Relaxed structures: GaAs/In0.5Al0.5As on In0.5Al0.5As0.3125P0.6875(110)

Each layer is strained to the substrate's lattice, and an alloy is one quasirandom cell.

Bulk In0.5Al0.5As, strained in its (110) plane (8 Al, 16 As and 8 In atoms), relaxed in r2SCAN+rVV10:
32
Lattice="8.1133 0 0 0 11.474 0 0 0 8.4326" pbc="T T T"
As 6.083 4.167 0.947
As 2.132 10.022 0.946
In 4.093 5.818 1.017
In 8.074 5.812 1.016
Al 4.09 11.434 1.023
In 8.075 11.447 1.016
As 2.028 4.283 1.057
As 5.973 9.908 1.055
As 4.059 1.182 3.161
In 2.068 2.835 3.201
In 6.047 2.842 3.2
As 8.012 7.27 3.16
In 2.067 8.687 3.199
Al 6.052 8.669 3.193
As 0 1.298 3.27
As 4.168 7.154 3.27
As 2.13 4.4 5.272
Al 4.09 5.803 5.301
In 8.074 5.813 5.306
As 6.083 10.019 5.271
Al 4.09 11.438 5.299
Al 8.079 11.439 5.3
As 5.974 4.283 5.388
As 2.029 10.135 5.388
As 8.01 1.413 7.26
In 2.068 2.834 7.343
Al 6.051 2.829 7.349
As 4.059 7.268 7.262
Al 2.063 8.676 7.348
Al 6.052 8.675 7.349
As 4.169 1.296 7.377
As 0 7.385 7.378

A superlattice of the two layers (16 Al, 64 As, 32 Ga and 16 In atoms), relaxed in r2SCAN:
128
Lattice="8.1133 0 0 0 11.474 0 0 0 32.7273" pbc="T T T"
As 6.084 4.329 0.928
Ga 8.098 11.467 0.948
As 2.026 4.401 1.029
Ga 4.07 5.772 0.952
Ga 8.096 5.775 0.987
As 6.077 10.047 0.952
As 2.033 10.075 0.957
Ga 4.068 11.468 0.957
As -0.001 1.47 2.917
As 4.056 1.476 2.922
Ga 6.086 2.892 2.927
As 4.062 7.209 2.941
Ga 2.028 8.623 2.94
Ga 2.026 2.893 2.958
As 8.107 7.21 2.97
Ga 6.084 8.622 2.951
Ga 0.001 0.022 4.908
Ga 4.055 0.025 4.915
As 2.027 4.33 4.947
As 6.085 4.331 4.921
Ga 0 5.749 4.939
Ga 4.056 5.748 4.919
As 2.029 10.077 4.919
As 6.084 10.083 4.925
As 0 1.466 6.898
As 4.056 1.464 6.913
Ga 2.029 2.882 6.926
Ga 6.084 2.882 6.907
As 4.057 7.208 6.896
As 8.112 7.21 6.911
Ga 2.029 8.626 6.904
Ga 6.084 8.629 6.911
Ga 4.058 0.019 8.906
Ga 8.112 0.018 8.882
As 2.029 4.341 8.9
As 6.084 4.339 8.888
Ga 4.058 5.759 8.878
Ga 8.112 5.756 8.887
As 2.028 10.075 8.889
As 6.085 10.072 8.904
As 0 1.478 10.859
As 4.057 1.479 10.89
Ga 2.028 2.893 10.884
Ga 6.085 2.895 10.878
As 0.001 7.201 10.869
As 4.057 7.206 10.862
Ga 2.028 8.623 10.87
Ga 6.086 8.622 10.894
Ga 0.001 0.027 12.836
Ga 4.056 5.751 12.838
As 2.03 10.097 12.839
Ga 4.056 0.028 12.877
As 2.034 4.335 12.875
As 6.08 4.341 12.871
Ga 0.001 5.753 12.851
As 6.085 10.098 12.869
As 8.111 1.493 14.793
Ga 2.046 2.852 14.837
Ga 6.071 2.852 14.827
As 4.058 7.247 14.771
As 0 7.278 14.77
Ga 2.043 8.644 14.807
Ga 6.073 8.644 14.846
As 4.064 1.42 14.905
As 2.124 9.998 16.837
As 2.03 4.192 16.864
As 6.085 4.157 16.879
In 4.073 5.772 16.928
In 8.098 5.768 16.891
Al 4.074 11.435 16.914
In 8.088 11.45 16.929
As 5.98 9.919 16.953
As 8.018 7.243 19.029
As 4.057 1.144 19.07
In 2.071 2.804 19.062
In 6.045 2.806 19.113
Al 6.054 8.645 19.076
In 2.07 8.664 19.094
As 0.002 1.272 19.193
As 4.167 7.128 19.168
As 2.131 4.374 21.135
Al 4.087 5.781 21.2
In 8.073 5.786 21.183
As 6.085 9.981 21.164
Al 4.09 11.4 21.201
Al 8.08 11.405 21.212
As 5.97 4.261 21.29
As 2.029 10.101 21.29
As 8.01 1.385 23.166
In 2.069 2.808 23.214
Al 6.053 2.802 23.246
As 4.058 7.237 23.167
Al 2.06 8.643 23.247
Al 6.055 8.64 23.24
As 4.17 1.271 23.266
As 0 7.347 23.267
As 6.081 4.137 25.278
In 8.075 5.781 25.344
As 2.13 9.992 25.274
Al 4.088 11.402 25.336
As 2.028 4.249 25.368
In 4.092 5.788 25.357
As 5.974 9.881 25.371
In 8.076 11.419 25.356
As 4.059 1.145 27.472
In 2.07 2.803 27.515
In 6.047 2.807 27.525
As 8.012 7.247 27.487
Al 6.054 8.644 27.506
In 2.069 8.658 27.528
As 0.002 1.263 27.617
As 4.172 7.13 27.609
As 2.127 4.386 29.571
In 8.072 5.796 29.638
As 6.086 9.973 29.589
Al 4.089 11.401 29.606
As 5.977 4.26 29.699
Al 4.091 5.788 29.651
As 2.028 10.086 29.731
Al 8.08 11.407 29.653
As 4.159 1.333 31.628
As 8.011 1.365 31.642
In 2.042 2.846 31.659
Al 6.069 2.843 31.684
As 4.058 7.203 31.667
Al 2.047 8.63 31.7
Al 6.069 8.628 31.665
As 0 7.282 31.781
